Relaxed structures: P4mm PbTiO3(210) on Pm-3m BaSnO3(110)

2 cells of PbTiO3(210) on 3 of BaSnO3(110), with [001] along [001]; the film is strained by +0.4% and −0.2% in the plane and +0.1% along its normal. The learned potential PET-MAD placed the film on the substrate, for up to three pairs of terminations. DFT then relaxed up to 6 Å on each side of the interface, with the rest of the substrate held and the rest of the film rigid, and the same atoms of each slab alone.

The interface (21 Ba, 129 O, 22 Pb, 21 Sn and 22 Ti atoms), relaxed in r2SCAN+rVV10:
215
Lattice="4.1233 0 0 0 17.4936 0 0 0 53.76" pbc="T T F"
O 2.063 4.47 7.178
O 2.063 10.302 7.178
O 2.063 16.133 7.178
Ba 0.001 5.684 8.187
Ba 0.001 11.515 8.187
Ba 0.001 17.346 8.187
O 0.001 2.621 8.33
O 0.001 8.452 8.33
O 0.001 14.284 8.33
Sn 2.063 2.974 8.428
Sn 2.063 8.805 8.428
Sn 2.063 14.636 8.428
O 2.062 1.304 9.626
O 2.062 7.136 9.626
O 2.062 12.967 9.626
O 2.058 4.23 9.999
O 2.058 10.061 9.999
O 2.058 15.892 9.999
O 4.123 0.017 11.258
Ba 4.121 2.889 11.308
Sn 2.061 5.826 11.262
O 4.123 5.848 11.258
Ba 4.121 8.72 11.308
Sn 2.061 11.657 11.262
O 4.123 11.679 11.258
Ba 4.121 14.551 11.308
Sn 2.061 17.488 11.262
O 2.062 1.458 12.731
O 2.062 4.373 12.731
O 2.062 7.289 12.731
O 2.062 10.205 12.731
O 2.062 13.12 12.731
O 2.062 16.036 12.731
Ba 0 0 14.188
O 0 2.916 14.188
Sn 2.062 2.916 14.188
Ba 0 5.831 14.188
O 0 8.747 14.188
Sn 2.062 8.747 14.188
Ba 0 11.662 14.188
O 0 14.578 14.188
Sn 2.062 14.578 14.188
O 2.062 1.458 15.646
O 2.062 4.373 15.646
O 2.062 7.289 15.646
O 2.062 10.205 15.646
O 2.062 13.12 15.646
O 2.062 16.036 15.646
O 0 0 17.104
Sn 2.062 0 17.104
Ba 0 2.916 17.104
O 0 5.831 17.104
Sn 2.062 5.831 17.104
Ba 0 8.747 17.104
O 0 11.662 17.104
Sn 2.062 11.662 17.104
Ba 0 14.578 17.104
O 2.062 1.458 18.562
O 2.062 4.373 18.562
O 2.062 7.289 18.562
O 2.062 10.205 18.562
O 2.062 13.12 18.562
O 2.062 16.036 18.562
Ba 0 0 20.02
O 0 2.916 20.02
Sn 2.062 2.916 20.02
Ba 0 5.831 20.02
O 0 8.747 20.02
Sn 2.062 8.747 20.02
Ba 0 11.662 20.02
O 0 14.578 20.02
Sn 2.062 14.578 20.02
O 2.062 1.458 21.477
O 2.062 4.373 21.477
O 2.062 7.289 21.477
O 2.062 10.205 21.477
O 2.062 13.12 21.477
O 2.062 16.036 21.477
Ba 0.011 8.722 22.801
O 4.114 0.024 22.895
O 0.004 5.838 22.9
O 0.006 11.686 22.939
Sn 2.067 11.704 22.916
Sn 2.051 17.483 22.922
Ba 4.118 2.909 22.983
Sn 2.064 5.769 22.994
Ba 4.12 14.6 22.958
O 2.079 10.174 24.222
O 2.056 15.898 24.239
O 2.043 1.465 24.395
O 2.061 4.355 24.5
O 2.089 7.042 24.612
O 2.064 12.947 24.581
Sn 2.101 8.761 25.549
O 0.036 8.626 25.569
O 4.114 14.446 25.748
Ba 4.075 17.474 25.692
Sn 2.042 2.903 25.939
O 4.112 2.987 25.923
Ba 0.023 11.679 25.91
Sn 2.054 14.546 25.925
Ba 4.096 5.799 26.396
O 2.044 16.305 26.833
O 2.123 9.941 27.14
O 2.133 1.443 27.313
O 2.059 4.273 27.632
O 2.019 13.34 27.68
O 2.175 6.824 28.42
Ti 1.855 17.298 28.361
O 0.05 17.428 28.422
O 0.104 8.641 28.528
Ti 1.871 8.653 28.525
Pb 3.84 2.334 28.937
Ti 1.895 5.056 29.344
Pb 3.968 11.269 29.383
O 2.077 15.703 29.366
O 0.126 5.261 29.507
Ti 1.862 13.877 29.482
O 0.072 13.816 29.773
O 2.21 0.896 29.97
O 2.219 9.505 30.08
O 2.185 3.562 30.542
O 2.141 12.131 30.517
Pb 3.979 7.527 30.832
Pb 3.842 16.401 30.79
O 2.147 6.234 31.541
Ti 1.88 1.715 31.635
O 0.101 1.831 31.603
O 0.091 10.553 31.585
O 2.191 14.786 31.743
Ti 1.907 10.476 31.752
Pb 3.681 4.343 32.357
O 2.164 0.031 32.523
Pb 3.805 13.282 32.472
O 2.153 8.808 32.605
O 2.204 2.632 33.372
O 0.108 7.004 33.373
Ti 1.895 7.006 33.372
O 2.204 11.379 33.372
O 0.108 15.751 33.373
Ti 1.895 15.753 33.372
Pb 3.805 0.885 34.245
O 2.201 5.255 34.244
Pb 3.805 9.631 34.245
O 2.201 14.002 34.244
O 0.108 3.505 35.117
Ti 1.895 3.507 35.116
O 2.204 7.88 35.116
O 0.108 12.252 35.117
Ti 1.895 12.254 35.116
O 2.204 16.627 35.116
O 2.201 1.756 35.987
Pb 3.805 6.133 35.989
O 2.201 10.503 35.987
Pb 3.805 14.88 35.989
O 0.108 0.007 36.861
Ti 1.895 0.009 36.86
O 2.204 4.382 36.86
O 0.108 8.753 36.861
Ti 1.895 8.755 36.86
O 2.204 13.128 36.86
Pb 3.805 2.634 37.733
O 2.201 7.004 37.731
Pb 3.805 11.381 37.733
O 2.201 15.751 37.731
O 2.204 0.883 38.604
O 0.108 5.255 38.605
Ti 1.895 5.257 38.604
O 2.204 9.63 38.604
O 0.108 14.002 38.605
Ti 1.895 14.003 38.604
O 2.201 3.506 39.475
Pb 3.805 7.882 39.477
O 2.201 12.252 39.475
Pb 3.805 16.629 39.477
O 0.108 1.756 40.348
Ti 1.895 1.758 40.348
O 2.204 6.131 40.348
O 0.108 10.503 40.348
Ti 1.895 10.505 40.348
O 2.204 14.878 40.348
O 2.201 0.007 41.219
Pb 3.805 4.383 41.22
O 2.201 8.754 41.219
Pb 3.805 13.13 41.22
O 0.111 7.007 42.042
O 0.111 15.754 42.042
O 2.218 2.572 42.118
Ti 1.868 6.963 42.086
O 2.218 11.319 42.118
Ti 1.868 15.71 42.086
Pb 3.843 0.92 42.805
Pb 3.843 9.666 42.805
O 2.171 5.231 42.89
O 2.171 13.978 42.89
O 2.175 7.884 43.792
O 2.175 16.631 43.792
O 0.094 3.435 43.949
Ti 1.935 3.669 43.92
O 0.094 12.181 43.949
Ti 1.935 12.416 43.92
O 2.139 1.908 45.027
O 2.139 10.655 45.027
Pb 3.643 6.247 45.337
Pb 3.643 14.994 45.337
Ti 1.853 8.743 45.377
Ti 1.853 17.489 45.377
O 0.032 0.293 45.499
O 2.197 4.47 45.529
O 0.032 9.039 45.499
O 2.197 13.217 45.529
Pb 4.024 2.599 46.13
Pb 4.024 11.346 46.13
O 2.148 7.445 46.533
O 2.148 16.192 46.533

The strained slab of P4mm PbTiO3(210) alone (66 O, 22 Pb and 22 Ti atoms), relaxed in r2SCAN+rVV10:
110
Lattice="4.1233 0 0 0 17.4936 0 0 0 32" pbc="T T F"
O 0.226 0.138 6.68
O 0.226 8.885 6.68
O 2.059 4.204 7.083
Ti 1.933 8.666 7.135
O 2.059 12.95 7.083
Ti 1.933 17.413 7.135
Pb 3.907 2.954 7.754
O 2.119 7.047 7.826
Pb 3.908 11.7 7.754
O 2.119 15.794 7.826
Ti 1.893 5.221 8.524
Ti 1.893 13.967 8.524
O 2.177 0.978 8.558
O 2.177 9.725 8.558
O 0.074 5.194 8.726
O 0.074 13.941 8.726
O 2.231 3.528 9.611
O 2.231 12.274 9.611
Pb 3.837 7.779 9.673
Pb 3.837 16.525 9.672
O 0.133 1.782 10.369
Ti 1.903 1.827 10.422
O 2.221 6.191 10.441
O 0.133 10.529 10.369
Ti 1.903 10.574 10.422
O 2.221 14.938 10.441
O 2.224 0.032 11.246
O 2.224 8.779 11.246
Pb 3.801 4.428 11.256
Pb 3.801 13.175 11.256
O 2.209 2.651 12.155
O 0.113 7.023 12.156
Ti 1.9 7.024 12.155
O 2.209 11.398 12.155
O 0.113 15.769 12.156
Ti 1.9 15.771 12.155
Pb 3.81 0.903 13.027
O 2.206 5.274 13.026
Pb 3.81 9.65 13.027
O 2.206 14.02 13.026
O 0.113 3.524 13.899
Ti 1.9 3.526 13.899
O 2.209 7.899 13.899
O 0.113 12.271 13.899
Ti 1.9 12.273 13.899
O 2.209 16.646 13.899
O 2.206 1.775 14.77
Pb 3.81 6.151 14.771
O 2.206 10.522 14.77
Pb 3.81 14.898 14.771
O 0.113 0.025 15.643
Ti 1.9 0.027 15.643
O 2.209 4.4 15.643
O 0.113 8.772 15.643
Ti 1.9 8.774 15.643
O 2.209 13.147 15.643
Pb 3.81 2.653 16.515
O 2.206 7.023 16.514
Pb 3.81 11.399 16.515
O 2.206 15.77 16.514
O 2.209 0.901 17.387
O 0.113 5.273 17.387
Ti 1.9 5.275 17.387
O 2.209 9.648 17.387
O 0.113 14.02 17.387
Ti 1.9 14.022 17.387
O 2.206 3.524 18.258
Pb 3.81 7.901 18.259
O 2.206 12.271 18.258
Pb 3.81 16.648 18.259
O 0.113 1.775 19.131
Ti 1.9 1.776 19.13
O 2.209 6.15 19.13
O 0.113 10.521 19.131
Ti 1.9 10.523 19.13
O 2.209 14.896 19.13
O 2.206 0.025 20.002
Pb 3.81 4.402 20.003
O 2.206 8.772 20.002
Pb 3.81 13.149 20.003
O 0.116 7.026 20.825
O 0.116 15.773 20.825
O 2.223 2.591 20.901
Ti 1.873 6.981 20.868
O 2.223 11.338 20.901
Ti 1.873 15.728 20.868
Pb 3.848 0.938 21.588
Pb 3.848 9.685 21.588
O 2.176 5.25 21.673
O 2.176 13.997 21.673
O 2.18 7.903 22.574
O 2.18 16.649 22.574
O 0.099 3.453 22.732
Ti 1.94 3.688 22.703
O 0.099 12.2 22.732
Ti 1.94 12.434 22.703
O 2.144 1.927 23.809
O 2.144 10.673 23.809
Pb 3.648 6.266 24.12
Pb 3.648 15.012 24.12
Ti 1.858 0.014 24.159
Ti 1.858 8.761 24.159
O 0.036 0.311 24.282
O 2.202 4.489 24.312
O 0.036 9.058 24.282
O 2.202 13.235 24.312
Pb 4.029 2.617 24.913
Pb 4.029 11.364 24.913
O 2.153 7.464 25.316
O 2.153 16.211 25.316

The interface (21 Ba, 129 O, 22 Pb, 21 Sn and 22 Ti atoms), relaxed in r2SCAN+rVV10:
215
Lattice="4.1233 0 0 0 17.4936 0 0 0 53.76" pbc="T T F"
O 2.063 4.47 7.102
O 2.063 10.302 7.102
O 2.063 16.133 7.102
Ba 0.001 5.684 8.11
Ba 0.001 11.515 8.11
Ba 0.001 17.346 8.11
O 0.001 2.621 8.254
O 0.001 8.452 8.254
O 0.001 14.284 8.254
Sn 2.063 2.974 8.351
Sn 2.063 8.805 8.351
Sn 2.063 14.636 8.351
O 2.062 1.304 9.55
O 2.062 7.136 9.55
O 2.062 12.967 9.55
O 2.058 4.23 9.922
O 2.058 10.061 9.922
O 2.058 15.892 9.922
O 4.123 0.017 11.181
Ba 4.121 2.889 11.232
Sn 2.061 5.826 11.185
O 4.123 5.848 11.181
Ba 4.121 8.72 11.232
Sn 2.061 11.657 11.185
O 4.123 11.679 11.181
Ba 4.121 14.551 11.232
Sn 2.061 17.488 11.185
O 2.062 1.458 12.654
O 2.062 4.373 12.654
O 2.062 7.289 12.654
O 2.062 10.205 12.654
O 2.062 13.12 12.654
O 2.062 16.036 12.654
Ba 0 0 14.112
O 0 2.916 14.112
Sn 2.062 2.916 14.112
Ba 0 5.831 14.112
O 0 8.747 14.112
Sn 2.062 8.747 14.112
Ba 0 11.662 14.112
O 0 14.578 14.112
Sn 2.062 14.578 14.112
O 2.062 1.458 15.57
O 2.062 4.373 15.57
O 2.062 7.289 15.57
O 2.062 10.205 15.57
O 2.062 13.12 15.57
O 2.062 16.036 15.57
O 0 0 17.027
Sn 2.062 0 17.027
Ba 0 2.916 17.027
O 0 5.831 17.027
Sn 2.062 5.831 17.027
Ba 0 8.747 17.027
O 0 11.662 17.027
Sn 2.062 11.662 17.027
Ba 0 14.578 17.027
O 2.062 1.458 18.485
O 2.062 4.373 18.485
O 2.062 7.289 18.485
O 2.062 10.205 18.485
O 2.062 13.12 18.485
O 2.062 16.036 18.485
Ba 0 0 19.943
O 0 2.916 19.943
Sn 2.062 2.916 19.943
Ba 0 5.831 19.943
O 0 8.747 19.943
Sn 2.062 8.747 19.943
Ba 0 11.662 19.943
O 0 14.578 19.943
Sn 2.062 14.578 19.943
O 2.062 1.458 21.401
O 2.062 4.373 21.401
O 2.062 7.289 21.401
O 2.062 10.205 21.401
O 2.062 13.12 21.401
O 2.062 16.036 21.401
Sn 2.075 5.832 22.837
O 0.012 5.882 22.834
O 4.116 11.598 22.842
Ba 4.107 14.573 22.818
Sn 2.066 0.005 22.864
O 0.002 0.064 22.865
Ba 0.009 2.867 22.881
Ba 4.123 8.775 22.879
Sn 2.054 11.653 22.865
O 2.024 15.95 24.129
O 2.087 4.363 24.269
O 2.057 10.155 24.326
O 2.048 13.022 24.33
O 2.085 1.399 24.451
O 2.075 7.255 24.471
Ba 0.05 5.688 25.54
O 0.022 2.9 25.645
O 4.09 14.49 25.612
Sn 2.01 14.562 25.644
Ba 0.077 0.008 25.813
Sn 2.06 8.845 25.845
Sn 2.096 2.932 25.88
O 0.007 8.507 25.932
Ba 4.082 11.732 25.984
O 2.127 16.115 26.85
O 1.996 4.556 27.17
O 2.043 13.15 27.222
O 2.136 10.178 27.338
O 2.021 1.938 27.7
Pb 3.553 15.095 28.371
Pb 3.637 6.159 28.638
O 4.067 12.127 28.788
Ti 1.671 3.524 28.875
Ti 1.717 12.399 28.95
O 4.035 3.574 28.989
O 1.956 7.704 29.094
Pb 3.422 9.634 29.346
O 1.955 16.655 29.319
Pb 3.418 0.953 29.567
O 2.003 5.166 29.903
O 1.929 13.929 29.908
O 2.01 11.157 30.465
O 1.973 2.433 30.569
O 3.989 6.878 30.798
Ti 1.687 7.044 30.837
O 3.964 15.648 30.918
Ti 1.641 15.809 30.875
Pb 3.588 4.299 31.662
O 1.98 8.67 31.681
Pb 3.632 13.153 31.688
O 1.943 17.416 31.813
Ti 1.657 1.695 32.445
O 4.009 1.72 32.433
Ti 1.685 10.458 32.382
O 4.054 10.463 32.417
O 2.005 6.045 32.512
O 2.014 14.747 32.535
O 1.975 3.449 33.304
O 1.993 12.182 33.269
Pb 3.596 7.878 33.402
Pb 3.615 16.622 33.394
O 1.987 0.835 34.219
Ti 1.679 5.208 34.219
O 4.014 5.21 34.22
O 1.987 9.581 34.219
Ti 1.679 13.954 34.219
O 4.014 13.956 34.22
Pb 3.588 2.582 35.092
O 1.984 6.959 35.09
Pb 3.588 11.329 35.092
O 1.984 15.706 35.09
O 1.987 4.333 35.963
Ti 1.679 8.706 35.963
O 4.014 8.708 35.964
O 1.987 13.08 35.963
Ti 1.679 17.453 35.963
O 4.014 17.455 35.964
O 1.984 1.711 36.834
Pb 3.588 6.081 36.836
O 1.984 10.457 36.834
Pb 3.588 14.828 36.836
Ti 1.679 3.458 37.707
O 4.014 3.46 37.708
O 1.987 7.832 37.707
Ti 1.679 12.205 37.707
O 4.014 12.207 37.708
O 1.987 16.579 37.707
Pb 3.588 0.833 38.579
O 1.984 5.209 38.578
Pb 3.588 9.58 38.579
O 1.984 13.956 38.578
O 1.987 2.584 39.451
Ti 1.679 6.957 39.451
O 4.014 6.959 39.451
O 1.987 11.331 39.451
Ti 1.679 15.704 39.451
O 4.014 15.706 39.451
Pb 3.588 4.332 40.323
O 1.984 8.708 40.322
Pb 3.588 13.078 40.323
O 1.984 17.455 40.322
Ti 1.679 1.709 41.195
O 4.014 1.711 41.195
O 1.987 6.083 41.195
Ti 1.679 10.456 41.195
O 4.014 10.458 41.195
O 1.987 14.829 41.195
O 2.01 3.463 42.098
Pb 3.577 7.858 42.105
O 2.01 12.21 42.098
Pb 3.577 16.605 42.105
O 2.003 0.875 42.912
Ti 1.68 5.263 42.933
O 2.003 9.622 42.912
Ti 1.68 14.01 42.933
O 4.037 5.211 42.972
O 4.037 13.957 42.972
Pb 3.612 2.454 43.673
O 2.007 6.963 43.736
Pb 3.612 11.201 43.673
O 2.007 15.71 43.736
O 3.971 8.62 44.628
O 3.971 17.366 44.628
O 1.952 4.416 44.788
Ti 1.663 8.654 44.834
O 1.952 13.163 44.788
Ti 1.663 17.401 44.834
O 1.889 1.725 45.529
O 1.889 10.472 45.529
Pb 3.678 6.385 45.613
Pb 3.678 15.132 45.613
Ti 1.709 3.351 46.207
Ti 1.709 12.098 46.207
O 1.837 7.634 46.274
O 1.837 16.381 46.274
O 0.001 3.562 46.663
O 0.001 12.308 46.663

The strained slab of P4mm PbTiO3(210) alone (66 O, 22 Pb and 22 Ti atoms), relaxed in r2SCAN+rVV10:
110
Lattice="4.1233 0 0 0 17.4936 0 0 0 32" pbc="T T F"
O 1.956 2.145 6.691
O 1.956 10.892 6.691
Pb 3.82 6.071 7.07
Pb 3.82 14.818 7.07
O 3.96 3.75 7.727
O 2.002 7.918 7.685
O 3.961 12.497 7.727
O 2.002 16.665 7.685
Ti 1.656 3.449 7.838
Ti 1.656 12.196 7.838
Pb 3.435 0.956 7.915
Pb 3.435 9.702 7.915
O 1.939 5.365 8.178
O 1.939 14.112 8.178
O 4.016 6.87 9.258
Ti 1.737 7.104 9.293
O 4.016 15.617 9.258
Ti 1.737 15.85 9.293
O 1.983 2.603 9.43
O 1.983 11.35 9.43
O 1.972 8.679 10.313
O 1.972 17.425 10.313
Pb 3.667 4.373 10.399
Pb 3.667 13.12 10.399
Ti 1.679 1.671 11.143
O 2.015 6.003 11.081
Ti 1.679 10.417 11.143
O 2.015 14.75 11.081
O 4.042 1.705 11.167
O 4.042 10.452 11.167
O 2.012 3.437 12.026
Pb 3.589 7.838 11.972
O 2.012 12.183 12.026
Pb 3.589 16.585 11.972
O 2.02 0.821 12.865
Ti 1.711 5.194 12.864
O 4.047 5.196 12.865
O 2.02 9.568 12.865
Ti 1.711 13.941 12.864
O 4.047 13.943 12.865
Pb 3.621 2.569 13.737
O 2.017 6.945 13.736
Pb 3.621 11.316 13.737
O 2.017 15.692 13.736
O 2.02 4.32 14.608
Ti 1.711 8.693 14.608
O 4.047 8.695 14.609
O 2.02 13.067 14.608
Ti 1.711 17.44 14.608
O 4.047 17.442 14.609
O 2.017 1.697 15.48
Pb 3.621 6.068 15.481
O 2.017 10.444 15.48
Pb 3.621 14.814 15.481
Ti 1.711 3.445 16.352
O 4.047 3.447 16.353
O 2.02 7.819 16.352
Ti 1.711 12.192 16.352
O 4.047 12.194 16.353
O 2.02 16.566 16.352
Pb 3.621 0.82 17.225
O 2.017 5.196 17.224
Pb 3.621 9.566 17.225
O 2.017 13.943 17.224
O 2.02 2.571 18.096
Ti 1.711 6.944 18.096
O 4.047 6.946 18.097
O 2.02 11.317 18.096
Ti 1.711 15.691 18.096
O 4.047 15.692 18.097
Pb 3.621 4.318 18.969
O 2.017 8.695 18.967
Pb 3.621 13.065 18.969
O 2.017 17.442 18.967
Ti 1.711 1.696 19.84
O 4.047 1.698 19.841
O 2.02 6.069 19.84
Ti 1.711 10.443 19.84
O 4.047 10.444 19.841
O 2.02 14.816 19.84
O 2.043 3.45 20.744
O 2.043 12.197 20.744
Pb 3.61 7.845 20.751
Pb 3.61 16.591 20.751
O 2.036 0.862 21.558
O 4.07 5.197 21.617
Ti 1.713 5.25 21.578
O 2.036 9.609 21.558
O 4.07 13.944 21.617
Ti 1.713 13.997 21.578
Pb 3.645 2.441 22.318
Pb 3.645 11.188 22.318
O 2.04 6.95 22.381
O 2.04 15.697 22.381
O 4.004 8.606 23.274
O 4.004 17.353 23.274
O 1.984 4.403 23.434
O 1.984 13.149 23.434
Ti 1.696 8.64 23.479
Ti 1.696 17.387 23.479
O 1.921 1.711 24.174
O 1.921 10.458 24.174
Pb 3.711 6.372 24.259
Pb 3.711 15.119 24.259
Ti 1.742 3.338 24.852
O 1.87 7.621 24.92
Ti 1.742 12.085 24.852
O 1.87 16.368 24.92
O 0.034 3.548 25.308
O 0.034 12.295 25.308
